Relaxed structures: Pm-3m BaZrO3(100) on R3m CsGeI3(11-20)

6 cells of BaZrO3(100) on 2 of CsGeI3(11-20), with [011] along [1-10-1]; the film is strained by +0.7% and −4.8% in the plane and +1.3% along its normal. The learned potential PET-MAD placed the film on the substrate, for up to three pairs of terminations. DFT then relaxed up to 6 Å on each side of the interface, with the rest of the substrate held and the rest of the film rigid, and the same atoms of each slab alone.

The interface (30 Ba, 12 Cs, 12 Ge, 36 I, 90 O and 30 Zr atoms), relaxed in r2SCAN+rVV10:
210
Lattice="5.9553 0 0 0.4661 17.0018 0 0 0 60.48" pbc="T T F"
I 3.173 2.799 6.99
I 3.406 11.3 6.99
Ge 3.184 0.594 8.581
Ge 3.417 9.095 8.581
I 5.899 0.033 8.666
I 6.132 8.534 8.666
Cs 0.163 4.217 9.144
Cs 0.396 12.718 9.144
I 3.145 6.309 10.895
I 3.378 14.809 10.895
I 3.036 1.965 10.96
I 3.269 10.466 10.96
I 6.019 4.215 13.002
Ge 3.276 4.501 13.002
Cs 6.187 8.499 13.002
I 6.252 12.716 13.002
Ge 3.51 13.002 13.002
Cs 6.42 16.999 13.002
I 3.01 2.07 15.105
I 3.126 6.321 15.067
I 3.243 10.571 15.105
I 3.359 14.822 15.067
Ge 3.16 0.25 17.171
Cs 6.07 4.248 17.171
I 6.135 8.465 17.171
Ge 3.393 8.751 17.171
Cs 6.303 12.749 17.171
I 6.369 16.966 17.171
I 3.01 2.07 19.237
I 3.243 10.571 19.237
I 3.126 6.321 19.275
I 3.359 14.822 19.275
I 6.019 4.215 21.341
Ge 3.276 4.501 21.341
Cs 6.187 8.499 21.341
I 6.252 12.716 21.341
Ge 3.51 13.002 21.341
Cs 6.42 16.999 21.341
I 3.01 2.07 23.445
I 3.126 6.321 23.407
I 3.243 10.571 23.445
I 3.359 14.822 23.407
Ge 3.16 0.25 25.51
Cs 6.07 4.248 25.51
I 6.135 8.465 25.51
Ge 3.393 8.751 25.51
Cs 6.303 12.749 25.51
I 6.369 16.966 25.51
I 3.125 6.116 27.496
I 3.373 14.616 27.515
I 2.98 2.049 27.63
I 3.266 10.552 27.633
Cs 5.854 0.035 29.326
Cs 0.284 8.545 29.313
Ge 3.203 4.89 29.938
I 5.965 4.38 30.048
Ge 3.436 13.38 29.964
I 6.155 12.877 30.179
I 3.303 7.243 31.297
I 3.274 15.726 31.323
O 1.311 0.075 34.317
Ba 1.45 2.89 34.341
O 4.515 2.869 34.319
O 1.479 5.687 34.334
O 4.712 8.575 34.32
O 1.659 11.369 34.319
Ba 1.714 14.194 34.34
O 4.862 14.184 34.333
Ba 4.416 0.054 34.401
Ba 4.594 5.703 34.38
Ba 1.592 8.546 34.372
Ba 4.712 11.396 34.369
Zr 1.399 0.046 36.377
O 2.692 1.712 36.368
Zr 4.456 2.879 36.384
O 0.267 4.045 36.418
O 3.28 4.562 36.401
Zr 1.563 5.708 36.381
O 5.812 6.876 36.442
O 2.858 7.376 36.364
Zr 4.616 8.55 36.38
O 0.426 9.717 36.434
O 3.431 10.229 36.394
Zr 1.713 11.379 36.383
O 5.956 12.532 36.446
O 2.999 13.046 36.371
Zr 4.761 14.21 36.38
O 0.571 15.389 36.414
O 3.579 15.895 36.385
O 5.643 1.203 36.461
O 1.42 0.043 38.545
O 4.44 2.88 38.549
O 1.571 5.71 38.549
O 4.598 8.547 38.547
O 1.732 11.379 38.548
O 4.755 14.214 38.549
Ba 4.377 0.038 38.581
Ba 1.479 2.872 38.583
Ba 4.538 5.709 38.58
Ba 1.637 8.539 38.585
Ba 4.69 11.374 38.58
Ba 1.788 14.209 38.581
Zr 1.402 0.041 40.67
O 2.93 1.458 40.67
O 5.908 1.458 40.67
Zr 4.458 2.875 40.67
O 3.008 4.292 40.67
O 5.986 4.292 40.67
Zr 1.558 5.708 40.67
O 3.086 7.125 40.67
O 6.063 7.125 40.67
Zr 4.613 8.542 40.67
O 3.163 9.959 40.67
O 6.141 9.959 40.67
Zr 1.713 11.376 40.67
O 3.241 12.793 40.67
O 6.218 12.793 40.67
Zr 4.769 14.209 40.67
O 3.319 15.626 40.67
O 6.296 15.626 40.67
O 1.402 0.041 42.795
Ba 4.38 0.041 42.795
Ba 1.48 2.875 42.795
O 4.458 2.875 42.795
O 1.558 5.708 42.795
Ba 4.535 5.708 42.795
Ba 1.635 8.542 42.795
O 4.613 8.542 42.795
O 1.713 11.376 42.795
Ba 4.691 11.376 42.795
Ba 1.791 14.209 42.795
O 4.769 14.209 42.795
Zr 1.402 0.041 44.92
O 2.93 1.458 44.92
O 5.908 1.458 44.92
Zr 4.458 2.875 44.92
O 3.008 4.292 44.92
O 5.986 4.292 44.92
Zr 1.558 5.708 44.92
O 3.086 7.125 44.92
O 6.063 7.125 44.92
Zr 4.613 8.542 44.92
O 3.163 9.959 44.92
O 6.141 9.959 44.92
Zr 1.713 11.376 44.92
O 3.241 12.793 44.92
O 6.218 12.793 44.92
Zr 4.769 14.209 44.92
O 3.319 15.626 44.92
O 6.296 15.626 44.92
O 1.402 0.041 47.045
Ba 4.38 0.041 47.045
Ba 1.48 2.875 47.045
O 4.458 2.875 47.045
O 1.558 5.708 47.045
Ba 4.535 5.708 47.045
Ba 1.635 8.542 47.045
O 4.613 8.542 47.045
O 1.713 11.376 47.045
Ba 4.691 11.376 47.045
Ba 1.791 14.209 47.045
O 4.769 14.209 47.045
Zr 1.401 0.041 49.146
O 2.932 1.457 49.135
Zr 4.456 2.874 49.146
O 5.987 4.291 49.135
Zr 1.556 5.708 49.146
O 3.087 7.124 49.135
Zr 4.612 8.542 49.146
O 6.142 9.958 49.135
Zr 1.712 11.375 49.146
O 3.242 12.791 49.135
Zr 4.767 14.209 49.146
O 6.298 15.625 49.135
O 5.908 1.458 49.176
O 3.008 4.292 49.176
O 6.063 7.125 49.176
O 3.163 9.959 49.176
O 6.218 12.792 49.176
O 3.318 15.626 49.176
O 1.405 0.04 51.286
Ba 4.381 0.042 51.339
Ba 1.481 2.876 51.339
O 4.46 2.874 51.286
O 1.56 5.707 51.286
Ba 4.537 5.709 51.339
Ba 1.637 8.543 51.339
O 4.615 8.541 51.286
O 1.715 11.375 51.286
Ba 4.692 11.376 51.339
Ba 1.792 14.21 51.339
O 4.771 14.208 51.286
O 2.933 1.455 53.225
O 5.988 4.289 53.225
O 3.088 7.122 53.225
O 6.144 9.956 53.225
O 3.244 12.79 53.225
O 6.299 15.623 53.225
Zr 1.402 0.04 53.3
Zr 4.457 2.873 53.3
Zr 1.557 5.707 53.3
Zr 4.612 8.541 53.3
Zr 1.712 11.374 53.3
Zr 4.768 14.208 53.3
O 5.91 1.458 53.487
O 3.01 4.292 53.487
O 6.065 7.125 53.487
O 3.166 9.959 53.487
O 6.221 12.792 53.487
O 3.321 15.626 53.487

The strained slab of Pm-3m BaZrO3(100) alone (30 Ba, 90 O and 30 Zr atoms), relaxed in r2SCAN+rVV10:
150
Lattice="5.9553 0 0 0.4661 17.0018 0 0 0 33.6" pbc="T T F"
O 1.396 0.044 7.217
O 4.461 2.877 7.218
O 1.568 5.711 7.216
O 4.573 8.546 7.218
O 1.751 11.378 7.217
O 4.744 14.213 7.218
Ba 4.383 0.049 7.256
Ba 1.471 2.881 7.283
Ba 4.529 5.716 7.258
Ba 1.652 8.55 7.283
Ba 4.668 11.384 7.255
Ba 1.799 14.217 7.28
Zr 1.401 0.045 9.28
O 3.169 1.207 9.287
O 0.217 1.728 9.315
Zr 4.454 2.879 9.28
O 2.733 4.024 9.313
O 5.742 4.548 9.287
Zr 1.556 5.713 9.279
O 3.324 6.875 9.297
O 0.372 7.396 9.301
Zr 4.61 8.547 9.279
O 2.888 9.693 9.328
O 5.897 10.216 9.275
Zr 1.711 11.38 9.28
O 3.48 12.543 9.3
O 0.529 13.064 9.3
Zr 4.766 14.214 9.28
O 3.043 15.359 9.317
O 6.051 15.882 9.287
O 1.399 0.046 11.441
O 4.454 2.879 11.441
O 1.551 5.713 11.441
O 4.617 8.546 11.441
O 1.703 11.382 11.441
O 4.769 14.214 11.441
Ba 4.379 0.045 11.488
Ba 1.476 2.879 11.485
Ba 4.534 5.713 11.489
Ba 1.631 8.545 11.485
Ba 4.688 11.379 11.488
Ba 1.787 14.213 11.484
Zr 1.399 0.046 13.57
O 2.926 1.462 13.57
O 5.904 1.462 13.57
Zr 4.454 2.879 13.57
O 3.004 4.296 13.57
O 5.982 4.296 13.57
Zr 1.554 5.713 13.57
O 3.082 7.13 13.57
O 6.06 7.13 13.57
Zr 4.61 8.546 13.57
O 3.16 9.963 13.57
O 6.137 9.963 13.57
Zr 1.71 11.38 13.57
O 3.237 12.797 13.57
O 6.215 12.797 13.57
Zr 4.765 14.214 13.57
O 3.315 15.63 13.57
O 6.293 15.63 13.57
O 1.399 0.046 15.695
Ba 4.377 0.046 15.695
Ba 1.476 2.879 15.695
O 4.454 2.879 15.695
O 1.554 5.713 15.695
Ba 4.532 5.713 15.695
Ba 1.632 8.546 15.695
O 4.61 8.546 15.695
O 1.71 11.38 15.695
Ba 4.687 11.38 15.695
Ba 1.787 14.214 15.695
O 4.765 14.214 15.695
Zr 1.399 0.046 17.82
O 2.926 1.462 17.82
O 5.904 1.462 17.82
Zr 4.454 2.879 17.82
O 3.004 4.296 17.82
O 5.982 4.296 17.82
Zr 1.554 5.713 17.82
O 3.082 7.13 17.82
O 6.06 7.13 17.82
Zr 4.61 8.546 17.82
O 3.16 9.963 17.82
O 6.137 9.963 17.82
Zr 1.71 11.38 17.82
O 3.237 12.797 17.82
O 6.215 12.797 17.82
Zr 4.765 14.214 17.82
O 3.315 15.63 17.82
O 6.293 15.63 17.82
O 1.399 0.046 19.944
Ba 4.377 0.046 19.944
Ba 1.476 2.879 19.944
O 4.454 2.879 19.944
O 1.554 5.713 19.944
Ba 4.532 5.713 19.944
Ba 1.632 8.546 19.944
O 4.61 8.546 19.944
O 1.71 11.38 19.944
Ba 4.687 11.38 19.944
Ba 1.787 14.214 19.944
O 4.765 14.214 19.944
Zr 1.397 0.045 22.046
O 2.928 1.461 22.034
Zr 4.453 2.879 22.046
O 5.984 4.295 22.034
Zr 1.553 5.712 22.046
O 3.083 7.128 22.034
Zr 4.608 8.546 22.046
O 6.139 9.962 22.034
Zr 1.708 11.38 22.046
O 3.239 12.796 22.034
Zr 4.763 14.213 22.046
O 6.294 15.629 22.034
O 5.904 1.462 22.076
O 3.004 4.296 22.076
O 6.059 7.129 22.076
O 3.159 9.963 22.076
O 6.215 12.797 22.076
O 3.315 15.63 22.076
O 1.401 0.044 24.186
Ba 4.378 0.046 24.239
Ba 1.478 2.88 24.239
O 4.456 2.878 24.186
O 1.556 5.712 24.186
Ba 4.533 5.714 24.239
Ba 1.633 8.547 24.239
O 4.612 8.545 24.186
O 1.712 11.379 24.186
Ba 4.688 11.381 24.239
Ba 1.788 14.214 24.239
O 4.767 14.213 24.186
O 2.929 1.459 26.124
O 5.985 4.293 26.124
O 3.085 7.127 26.124
O 6.14 9.96 26.124
O 3.24 12.794 26.124
O 6.296 15.627 26.124
Zr 1.398 0.044 26.2
Zr 4.453 2.878 26.2
Zr 1.553 5.711 26.2
Zr 4.609 8.545 26.2
Zr 1.709 11.379 26.2
Zr 4.764 14.212 26.2
O 5.907 1.462 26.387
O 3.006 4.296 26.387
O 6.062 7.129 26.387
O 3.162 9.963 26.387
O 6.217 12.797 26.387
O 3.317 15.63 26.387

The interface (30 Ba, 12 Cs, 12 Ge, 36 I, 90 O and 30 Zr atoms), relaxed in r2SCAN+rVV10:
210
Lattice="5.9553 0 0 0.4661 17.0018 0 0 0 60.48" pbc="T T F"
I 3.173 2.799 6.983
I 3.406 11.3 6.983
Ge 3.184 0.594 8.574
Ge 3.417 9.095 8.574
I 5.899 0.033 8.658
I 6.132 8.534 8.658
Cs 0.163 4.217 9.137
Cs 0.396 12.718 9.137
I 3.145 6.309 10.888
I 3.378 14.809 10.888
I 3.036 1.965 10.953
I 3.269 10.466 10.953
I 6.019 4.215 12.995
Ge 3.276 4.501 12.995
Cs 6.187 8.499 12.995
I 6.252 12.716 12.995
Ge 3.51 13.002 12.995
Cs 6.42 16.999 12.995
I 3.01 2.07 15.098
I 3.126 6.321 15.06
I 3.243 10.571 15.098
I 3.359 14.822 15.06
Ge 3.16 0.25 17.164
Cs 6.07 4.248 17.164
I 6.135 8.465 17.164
Ge 3.393 8.751 17.164
Cs 6.303 12.749 17.164
I 6.369 16.966 17.164
I 3.01 2.07 19.23
I 3.243 10.571 19.23
I 3.126 6.321 19.268
I 3.359 14.822 19.268
I 6.019 4.215 21.334
Ge 3.276 4.501 21.334
Cs 6.187 8.499 21.334
I 6.252 12.716 21.334
Ge 3.51 13.002 21.334
Cs 6.42 16.999 21.334
I 3.01 2.07 23.438
I 3.126 6.321 23.4
I 3.243 10.571 23.438
I 3.359 14.822 23.4
Ge 3.16 0.25 25.503
Cs 6.07 4.248 25.503
I 6.135 8.465 25.503
Ge 3.393 8.751 25.503
Cs 6.303 12.749 25.503
I 6.369 16.966 25.503
I 3.312 10.791 27.371
I 3.075 2.166 27.529
I 3.433 14.721 27.618
I 3.207 6.509 28.442
Cs 0.331 9.145 29.175
Cs 0.523 16.97 29.349
Ge 3.557 13.45 30.084
I 6.311 12.99 30.201
I 6.034 6.068 31.28
Ge 3.338 6.66 31.294
I 3.326 9.396 31.334
I 3.519 15.806 31.395
O 4.544 2.292 34.001
O 1.698 5.105 34.311
O 4.69 7.933 34.319
O 4.832 13.658 34.279
O 1.754 10.784 34.377
O 1.863 16.462 34.354
Zr 5.943 0.911 34.521
Zr 3.123 3.664 34.497
Zr 0.207 6.523 34.453
O 1.73 7.936 34.527
Zr 3.239 9.382 34.472
Zr 6.276 12.231 34.492
Zr 3.368 15.06 34.49
O 1.565 2.281 34.621
O 4.64 5.101 34.595
O 4.747 10.808 34.573
O 1.861 13.625 34.552
O 4.865 16.505 34.652
Ba 3.183 6.538 36.422
Ba 0.265 9.372 36.415
Ba 3.298 12.209 36.443
Ba 6.352 15.057 36.445
Ba 2.966 0.857 36.513
O 5.895 0.963 36.532
O 3.174 3.641 36.515
Ba 0.154 3.748 36.481
O 0.208 6.551 36.503
O 3.237 9.356 36.513
O 6.263 12.246 36.508
O 3.364 15.022 36.524
O 1.791 5.279 38.596
Zr 0.185 6.557 38.647
O 4.506 7.78 38.631
Zr 3.236 9.376 38.646
O 1.952 10.965 38.614
O 4.657 13.451 38.645
O 2.084 16.621 38.61
Zr 5.965 0.884 38.669
O 4.344 2.115 38.705
O 1.404 2.447 38.661
Zr 3.094 3.714 38.664
O 4.764 4.967 38.667
O 1.552 8.122 38.679
O 4.917 10.628 38.66
Zr 6.283 12.209 38.656
O 1.696 13.786 38.68
Zr 3.379 15.033 38.657
O 5.052 16.306 38.658
Ba 2.998 0.877 40.766
O 5.975 0.877 40.766
O 3.075 3.711 40.766
Ba 6.053 3.711 40.766
Ba 3.153 6.545 40.766
O 6.131 6.545 40.766
O 3.231 9.378 40.766
Ba 6.208 9.378 40.766
Ba 3.308 12.212 40.766
O 6.286 12.212 40.766
O 3.386 15.045 40.766
Ba 6.364 15.045 40.766
Zr 5.975 0.877 42.891
O 1.548 2.294 42.891
O 4.525 2.294 42.891
Zr 3.075 3.711 42.891
O 1.625 5.128 42.891
O 4.603 5.128 42.891
Zr 6.131 6.545 42.891
O 1.703 7.961 42.891
O 4.681 7.961 42.891
Zr 3.231 9.378 42.891
O 1.781 10.795 42.891
O 4.758 10.795 42.891
Zr 6.286 12.212 42.891
O 1.858 13.629 42.891
O 4.836 13.629 42.891
Zr 3.386 15.045 42.891
O 1.936 16.462 42.891
O 4.914 16.462 42.891
Ba 2.998 0.877 45.016
O 5.975 0.877 45.016
O 3.075 3.711 45.016
Ba 6.053 3.711 45.016
Ba 3.153 6.545 45.016
O 6.131 6.545 45.016
O 3.231 9.378 45.016
Ba 6.208 9.378 45.016
Ba 3.308 12.212 45.016
O 6.286 12.212 45.016
O 3.386 15.045 45.016
Ba 6.364 15.045 45.016
Zr 5.975 0.877 47.141
O 1.548 2.294 47.141
O 4.525 2.294 47.141
Zr 3.075 3.711 47.141
O 1.625 5.128 47.141
O 4.603 5.128 47.141
Zr 6.131 6.545 47.141
O 1.703 7.961 47.141
O 4.681 7.961 47.141
Zr 3.231 9.378 47.141
O 1.781 10.795 47.141
O 4.758 10.795 47.141
Zr 6.286 12.212 47.141
O 1.858 13.629 47.141
O 4.836 13.629 47.141
Zr 3.386 15.045 47.141
O 1.936 16.462 47.141
O 4.914 16.462 47.141
Ba 2.999 0.879 49.234
Ba 6.055 3.712 49.234
Ba 3.155 6.546 49.234
Ba 6.21 9.379 49.234
Ba 3.31 12.213 49.234
Ba 6.365 15.047 49.234
O 5.976 0.876 49.252
O 3.076 3.71 49.252
O 6.132 6.543 49.252
O 3.232 9.377 49.252
O 6.287 12.211 49.252
O 3.387 15.044 49.252
Zr 5.976 0.877 51.422
O 1.548 2.285 51.414
O 4.509 2.278 51.382
Zr 3.076 3.711 51.422
O 1.609 5.112 51.382
O 4.604 5.118 51.414
Zr 6.132 6.545 51.422
O 4.665 7.945 51.382
O 1.704 7.952 51.414
Zr 3.232 9.378 51.422
O 1.765 10.779 51.382
O 4.759 10.786 51.414
Zr 6.287 12.212 51.422
O 1.859 13.619 51.414
O 4.82 13.612 51.382
Zr 3.387 15.046 51.422
O 1.92 16.446 51.382
O 4.914 16.453 51.414
Ba 3.006 0.881 53.375
Ba 0.106 3.714 53.375
Ba 3.161 6.548 53.375
Ba 0.261 9.382 53.375
Ba 3.317 12.215 53.375
Ba 0.417 15.049 53.375
O 5.971 0.872 53.488
O 3.071 3.705 53.488
O 6.126 6.539 53.488
O 3.226 9.372 53.488
O 6.281 12.206 53.488
O 3.382 15.04 53.488

The strained slab of Pm-3m BaZrO3(100) alone (30 Ba, 90 O and 30 Zr atoms), relaxed in r2SCAN+rVV10:
150
Lattice="5.9553 0 0 0.4661 17.0018 0 0 0 33.6" pbc="T T F"
O 4.564 2.338 7.213
O 1.607 5.115 7.23
O 4.717 8.004 7.219
O 1.76 10.783 7.227
O 4.872 13.674 7.221
O 1.912 16.448 7.22
Zr 0.025 0.893 7.399
Zr 3.083 3.724 7.399
Zr 0.181 6.559 7.398
Zr 3.237 9.393 7.399
Zr 0.336 12.228 7.398
Zr 3.392 15.062 7.399
O 1.582 2.283 7.463
O 4.589 5.167 7.458
O 1.736 7.95 7.457
O 4.742 10.836 7.457
O 1.891 13.617 7.46
O 4.896 16.503 7.46
Ba 0.106 3.73 9.335
Ba 0.26 9.396 9.332
Ba 0.417 15.062 9.335
Ba 3.006 0.895 9.36
O 5.979 0.894 9.417
O 3.089 3.724 9.418
Ba 3.158 6.561 9.353
O 6.134 6.563 9.416
O 3.241 9.391 9.416
Ba 3.314 12.231 9.353
O 6.29 12.229 9.417
O 3.392 15.06 9.417
O 4.34 2.12 11.54
O 1.818 5.332 11.532
O 4.493 7.786 11.539
O 1.974 10.999 11.534
O 4.652 13.456 11.537
O 2.13 16.667 11.535
Zr 0.025 0.894 11.559
O 1.387 2.484 11.556
Zr 3.082 3.729 11.56
O 4.778 4.967 11.559
Zr 0.18 6.563 11.559
O 1.54 8.153 11.556
Zr 3.236 9.395 11.559
O 4.932 10.634 11.558
Zr 0.336 12.228 11.558
O 1.698 13.819 11.557
Zr 3.391 15.062 11.56
O 5.088 16.302 11.557
O 0.025 0.894 13.665
Ba 3.003 0.894 13.665
Ba 0.103 3.728 13.665
O 3.08 3.728 13.665
O 0.18 6.561 13.665
Ba 3.158 6.561 13.665
Ba 0.258 9.395 13.665
O 3.236 9.395 13.665
O 0.336 12.228 13.665
Ba 3.314 12.228 13.665
Ba 0.414 15.062 13.665
O 3.391 15.062 13.665
Zr 0.025 0.894 15.79
O 1.553 2.311 15.79
O 4.53 2.311 15.79
Zr 3.08 3.728 15.79
O 1.631 5.144 15.79
O 4.608 5.144 15.79
Zr 0.18 6.561 15.79
O 1.708 7.978 15.79
O 4.686 7.978 15.79
Zr 3.236 9.395 15.79
O 1.786 10.812 15.79
O 4.764 10.812 15.79
Zr 0.336 12.228 15.79
O 1.864 13.645 15.79
O 4.841 13.645 15.79
Zr 3.391 15.062 15.79
O 1.941 16.479 15.79
O 4.919 16.479 15.79
O 0.025 0.894 17.915
Ba 3.003 0.894 17.915
Ba 0.103 3.728 17.915
O 3.08 3.728 17.915
O 0.18 6.561 17.915
Ba 3.158 6.561 17.915
Ba 0.258 9.395 17.915
O 3.236 9.395 17.915
O 0.336 12.228 17.915
Ba 3.314 12.228 17.915
Ba 0.414 15.062 17.915
O 3.391 15.062 17.915
Zr 0.025 0.894 20.039
O 1.553 2.311 20.039
O 4.53 2.311 20.039
Zr 3.08 3.728 20.039
O 1.631 5.144 20.039
O 4.608 5.144 20.039
Zr 0.18 6.561 20.039
O 1.708 7.978 20.039
O 4.686 7.978 20.039
Zr 3.236 9.395 20.039
O 1.786 10.812 20.039
O 4.764 10.812 20.039
Zr 0.336 12.228 20.039
O 1.864 13.645 20.039
O 4.841 13.645 20.039
Zr 3.391 15.062 20.039
O 1.941 16.479 20.039
O 4.919 16.479 20.039
Ba 3.004 0.895 22.133
Ba 0.104 3.729 22.133
Ba 3.16 6.562 22.133
Ba 0.26 9.396 22.133
Ba 3.315 12.23 22.133
Ba 0.415 15.063 22.133
O 0.026 0.893 22.151
O 3.082 3.726 22.151
O 0.182 6.56 22.151
O 3.237 9.394 22.151
O 0.337 12.227 22.151
O 3.392 15.061 22.151
Zr 0.026 0.894 24.32
O 1.553 2.301 24.312
O 4.514 2.295 24.281
Zr 3.081 3.728 24.32
O 1.615 5.128 24.281
O 4.609 5.135 24.312
Zr 0.181 6.561 24.32
O 1.709 7.969 24.312
O 4.67 7.962 24.281
Zr 3.237 9.395 24.32
O 1.77 10.795 24.281
O 4.764 10.802 24.312
Zr 0.337 12.228 24.32
O 1.864 13.636 24.312
O 4.825 13.629 24.281
Zr 3.392 15.062 24.32
O 1.925 16.463 24.281
O 4.919 16.47 24.312
Ba 3.011 0.897 26.274
Ba 0.111 3.731 26.274
Ba 3.166 6.565 26.274
Ba 0.267 9.398 26.274
Ba 3.322 12.232 26.274
Ba 0.422 15.065 26.274
O 5.976 0.888 26.387
O 3.076 3.722 26.387
O 6.131 6.555 26.387
O 3.231 9.389 26.387
O 6.287 12.223 26.387
O 3.387 15.056 26.387
